Relaxed structures: P42/mnm IrO2(100) on P2/c MgWO4(010)

3 cells of IrO2(100) on 2 of MgWO4(010), with [010] along [100]; the film is strained by +4.4% and +3.4% in the plane and −5.4% along its normal. The learned potential PET-MAD placed the film on the substrate, for up to three pairs of terminations. DFT then relaxed up to 6 Å on each side of the interface, with the rest of the substrate held and the rest of the film rigid, and the same atoms of each slab alone.

The interface (18 Ir, 16 Mg, 100 O and 16 W atoms), relaxed in r2SCAN+rVV10:
150
Lattice="4.658 0 0 0.075 9.815 0 0 0 50.4" pbc="T T F"
O 1.235 4.578 7.648
O 1.273 9.485 7.648
O 3.467 2.796 7.652
O 3.505 7.704 7.652
Mg 4.661 1.234 8.198
Mg 4.698 6.141 8.198
W 2.349 3.686 8.711
W 2.386 8.594 8.711
O 3.353 0.274 9.231
O 1.312 2.193 9.233
O 3.391 5.181 9.231
O 1.349 7.1 9.233
O 3.371 2.739 10.415
O 1.337 4.63 10.411
O 3.409 7.646 10.415
O 1.375 9.537 10.411
W 2.339 1.23 10.882
W 2.376 6.137 10.882
Mg 0.028 3.682 11.674
Mg 0.066 8.589 11.674
O 3.526 0.475 11.984
O 1.146 1.978 11.983
O 3.563 5.383 11.984
O 1.184 6.886 11.983
O 3.554 2.935 13.343
O 1.161 4.426 13.343
O 3.591 7.843 13.343
O 1.198 9.333 13.343
Mg 0.009 1.227 13.62
Mg 0.047 6.134 13.62
W 2.357 3.681 14.452
W 2.395 8.588 14.452
O 3.345 0.318 14.88
O 1.331 2.136 14.88
O 3.383 5.225 14.88
O 1.369 7.044 14.88
O 3.364 2.771 16.09
O 1.35 4.59 16.09
O 3.401 7.679 16.09
O 1.388 9.497 16.09
W 2.338 1.227 16.518
W 2.376 6.134 16.518
Mg 0.028 3.681 17.35
Mg 0.066 8.588 17.35
O 3.535 0.482 17.627
O 1.142 1.972 17.627
O 3.572 5.389 17.627
O 1.179 6.88 17.627
O 3.554 2.935 18.994
O 1.161 4.426 18.994
O 3.591 7.843 18.994
O 1.198 9.333 18.994
Mg 0.009 1.227 19.272
Mg 0.047 6.134 19.272
W 2.357 3.681 20.103
W 2.395 8.588 20.103
O 3.345 0.318 20.531
O 1.331 2.136 20.531
O 3.383 5.225 20.531
O 1.369 7.044 20.531
O 3.364 2.771 21.742
O 1.35 4.59 21.742
O 3.401 7.679 21.742
O 1.388 9.497 21.742
W 2.338 1.227 22.169
W 2.376 6.134 22.169
Mg 0.028 3.681 23.001
Mg 0.066 8.588 23.001
O 3.535 0.482 23.278
O 1.142 1.972 23.278
O 3.572 5.389 23.278
O 1.179 6.88 23.278
O 3.61 7.814 24.633
O 1.206 9.325 24.625
O 3.482 2.936 24.702
O 1.094 4.401 24.701
Mg 0.066 1.267 24.924
Mg 0.053 6.137 24.979
W 2.419 8.601 25.713
W 2.323 3.707 25.816
O 3.349 0.354 26.033
O 3.318 5.242 26.19
O 1.389 7.096 26.25
O 1.28 2.165 26.365
O 3.561 7.614 27.37
O 1.628 9.418 27.404
O 3.266 2.909 27.461
O 1.244 4.749 27.478
W 2.559 1.171 27.826
W 2.405 6.21 27.901
O 4.108 0.655 28.395
Mg 0.206 8.624 28.504
Mg 4.649 3.674 28.59
O 3.442 5.212 28.866
O 1.611 7.231 29.219
O 1.847 1.31 29.461
O 4.665 2.816 30.387
O 4.692 9.151 30.41
O 4.623 5.971 30.724
Ir 0.83 1.085 31.142
Ir 0.915 7.562 31.212
Ir 0.892 4.366 31.344
O 1.795 2.69 31.95
O 1.866 9.255 31.906
O 1.866 5.96 32.02
O 4.104 1.049 32.523
O 4.055 4.317 32.538
O 4.215 7.634 32.614
Ir 3.212 2.674 33.314
Ir 3.268 9.257 33.296
Ir 3.265 5.986 33.352
O 2.325 1.062 34.113
O 2.362 4.333 34.137
O 2.397 7.626 34.13
O 0.03 2.703 34.624
O 0.071 5.974 34.642
O 4.728 9.254 34.634
Ir 0.88 1.065 35.441
Ir 0.906 4.335 35.449
Ir 0.935 7.612 35.445
O 1.763 2.698 36.251
O 1.788 5.97 36.251
O 1.813 9.242 36.251
O 4.078 1.064 36.75
O 4.103 4.336 36.75
O 4.128 7.608 36.75
Ir 3.221 2.707 37.558
Ir 3.246 5.979 37.558
Ir 3.271 9.25 37.558
O 2.362 1.072 38.408
O 2.387 4.344 38.408
O 2.412 7.616 38.408
O 0.056 2.709 38.829
O 0.081 5.981 38.829
O 0.106 9.253 38.829
Ir 0.875 1.071 39.684
Ir 0.9 4.343 39.684
Ir 0.925 7.614 39.684
O 1.666 2.704 40.597
O 1.691 5.975 40.597
O 1.716 9.247 40.597
O 4.074 1.069 40.962
O 4.099 4.341 40.962
O 4.124 7.612 40.962
Ir 3.176 2.708 41.775
Ir 3.201 5.98 41.775
Ir 3.226 9.252 41.775
O 2.597 1.075 42.727
O 2.622 4.347 42.727
O 2.647 7.619 42.727

The strained slab of P42/mnm IrO2(100) alone (18 Ir and 36 O atoms), relaxed in r2SCAN+rVV10:
54
Lattice="4.658 0 0 0.075 9.815 0 0 0 25.6" pbc="T T F"
O 0.154 2.718 6.654
O 0.178 5.989 6.654
O 0.204 9.261 6.654
Ir 0.829 1.079 7.544
Ir 0.854 4.351 7.544
Ir 0.879 7.622 7.544
O 1.742 2.71 8.333
O 1.767 5.981 8.333
O 1.792 9.253 8.333
O 3.977 1.072 8.738
O 4.002 4.344 8.738
O 4.027 7.615 8.738
Ir 3.197 2.711 9.628
Ir 3.222 5.983 9.628
Ir 3.247 9.254 9.628
O 2.351 1.078 10.47
O 2.376 4.35 10.47
O 2.401 7.622 10.47
O 0.043 2.715 10.904
O 0.069 5.987 10.904
O 0.093 9.258 10.904
Ir 0.872 1.075 11.748
Ir 0.897 4.347 11.748
Ir 0.922 7.619 11.748
O 1.749 2.708 12.553
O 1.774 5.979 12.553
O 1.799 9.251 12.553
O 4.064 1.074 13.052
O 4.09 4.346 13.052
O 4.114 7.617 13.052
Ir 3.208 2.716 13.861
Ir 3.233 5.988 13.861
Ir 3.258 9.26 13.861
O 2.349 1.082 14.711
O 2.374 4.353 14.711
O 2.399 7.625 14.711
O 0.042 2.719 15.131
O 0.067 5.991 15.131
O 0.092 9.262 15.131
Ir 0.861 1.081 15.986
Ir 0.886 4.352 15.986
Ir 0.911 7.624 15.986
O 1.653 2.713 16.899
O 1.678 5.985 16.899
O 1.703 9.257 16.899
O 4.06 1.078 17.264
O 4.085 4.35 17.264
O 4.11 7.622 17.264
Ir 3.162 2.718 18.077
Ir 3.187 5.99 18.077
Ir 3.212 9.261 18.077
O 2.584 1.085 19.029
O 2.609 4.357 19.029
O 2.634 7.628 19.029
